Relaxed structures: PtPb

The cell and atoms relaxed within their starting symmetry. The learned potential PET-MAD chose the sites of any additives.

The crystal (PtPb), relaxed in r2SCAN:
{"group": "P6_3/mmc", "cell": {"a": 4.322, "c": 5.52}, "sites": [["Pb", "2c", "1/3", "2/3", 0.25], ["Pt", "2a", 0, 0, 0]]}
